Relaxed surfaces of CdV4Mg3F16 (Imm2)

Miller indices refer to the conventional cell with roughly a = 6.8 Å, b = 6.8 Å, c = 12.7 Å. A slab's termination, or an adsorbate's site, needn't be the most stable one. Unless it was free, the lattice is the bulk crystal's, which may come from another functional.

A (100) slab with OH added as an adsorbate (Cd3F48HMg9OV12, net moment 0.6 μB), relaxed in r2SCAN with the first 44 atoms held:
74
Lattice="6.7461 0 0 0 12.81 0 0 0 23.9592" pbc="T T F"
F 0 3.219 6.108
F 0 9.644 6.124
F 0 12.787 6.054
F 0 6.381 6.206
Mg 0 11.232 7.186
F 2.12 1.47 7.315
F 4.626 1.47 7.315
V 0 1.581 7.278
F 2.036 4.653 7.252
F 4.71 4.653 7.252
Mg 0 4.767 7.274
Cd 3.373 6.38 7.263
F 2.074 8.141 7.275
F 4.673 8.141 7.275
F 2.09 11.329 7.278
F 4.656 11.329 7.278
V 3.373 3.103 7.413
V 0 8.041 7.364
V 3.373 9.716 7.39
Mg 3.373 12.787 7.553
F 0 12.698 8.564
F 0 3.27 8.656
F 0 6.32 8.724
F 0 9.737 8.654
F 3.373 3.3 9.438
F 3.373 9.653 9.416
F 3.373 6.357 9.459
F 3.373 12.752 9.47
F 1.353 1.735 10.73
V 3.373 1.65 10.73
F 5.394 1.735 10.73
V 0 3.312 10.73
Mg 3.373 4.845 10.73
F 1.369 4.895 10.73
F 5.377 4.895 10.73
Mg 0 6.382 10.73
F 1.304 7.925 10.73
F 5.442 7.925 10.73
V 3.373 7.996 10.73
V 0 9.563 10.73
F 1.435 11.084 10.73
F 5.311 11.084 10.73
Mg 3.373 11.169 10.73
Cd 0 12.782 10.73
F 3.381 3.282 12.018
F 3.376 6.334 12.025
F 3.407 9.714 12.007
F 3.383 12.757 12.001
F 6.723 6.292 12.696
F 6.732 3.221 12.808
F 6.695 9.751 12.77
F 6.739 12.706 12.906
F 1.937 8.129 13.502
F 4.796 8.075 13.704
V 0.013 8.021 13.926
Mg 3.383 12.7 13.931
V 3.399 3.126 14.047
F 2.135 1.453 14.137
V 3.36 9.515 14.079
F 4.64 1.441 14.153
V 0.011 1.557 14.191
F 2.041 4.658 14.197
Mg 6.744 4.771 14.165
F 2.087 11.233 14.177
F 4.658 11.214 14.232
F 4.701 4.721 14.257
Mg 0.004 11.184 14.276
Cd 3.291 6.5 14.419
F 0.156 6.47 15.153
F 0.092 9.498 15.234
F 6.744 3.193 15.329
F 0.019 12.773 15.392
O 3.281 8.277 15.719
H 2.506 8.336 16.286

A (100) slab with OH added as an adsorbate (Cd3F48HMg9OV12, net moment 1 μB), relaxed in HSE06+D4 with the first 44 atoms held:
74
Lattice="6.7461 0 0 0 12.81 0 0 0 23.9592" pbc="T T F"
F 0 3.219 6.108
F 0 9.644 6.124
F 0 12.787 6.054
F 0 6.381 6.206
Mg 0 11.232 7.186
F 2.12 1.47 7.315
F 4.626 1.47 7.315
V 0 1.581 7.278
F 2.036 4.653 7.252
F 4.71 4.653 7.252
Mg 0 4.767 7.274
Cd 3.373 6.38 7.263
F 2.074 8.141 7.275
F 4.673 8.141 7.275
F 2.09 11.329 7.278
F 4.656 11.329 7.278
V 3.373 3.103 7.413
V 0 8.041 7.364
V 3.373 9.716 7.39
Mg 3.373 12.787 7.553
F 0 12.698 8.564
F 0 3.27 8.656
F 0 6.32 8.724
F 0 9.737 8.654
F 3.373 3.3 9.438
F 3.373 9.653 9.416
F 3.373 6.357 9.459
F 3.373 12.752 9.47
F 1.353 1.735 10.73
V 3.373 1.65 10.73
F 5.394 1.735 10.73
V 0 3.312 10.73
Mg 3.373 4.845 10.73
F 1.369 4.895 10.73
F 5.377 4.895 10.73
Mg 0 6.382 10.73
F 1.304 7.925 10.73
F 5.442 7.925 10.73
V 3.373 7.996 10.73
V 0 9.563 10.73
F 1.435 11.084 10.73
F 5.311 11.084 10.73
Mg 3.373 11.169 10.73
Cd 0 12.782 10.73
F 3.377 3.286 12.026
F 3.375 6.33 12.042
F 3.386 9.708 12.004
F 3.378 12.749 12.007
F 6.728 6.356 12.725
F 6.74 3.249 12.816
F 6.716 9.672 12.803
F 6.744 12.658 12.91
F 1.857 8.082 13.558
F 4.868 8.064 13.648
Mg 3.382 12.679 13.93
V 3.387 3.096 14.048
V 0 8.008 13.958
V 3.367 9.501 14.074
F 2.142 1.429 14.154
F 4.624 1.426 14.16
V 0.008 1.535 14.209
Mg 0.002 4.725 14.185
F 2.037 4.662 14.231
F 2.086 11.206 14.207
F 4.668 11.198 14.232
F 4.714 4.69 14.256
Mg 0.004 11.187 14.287
Cd 3.341 6.454 14.388
F 0.068 6.51 15.154
F 0.058 9.427 15.234
F 0.001 3.202 15.365
F 0.013 12.72 15.427
O 3.375 8.163 15.696
H 2.726 8.191 16.4
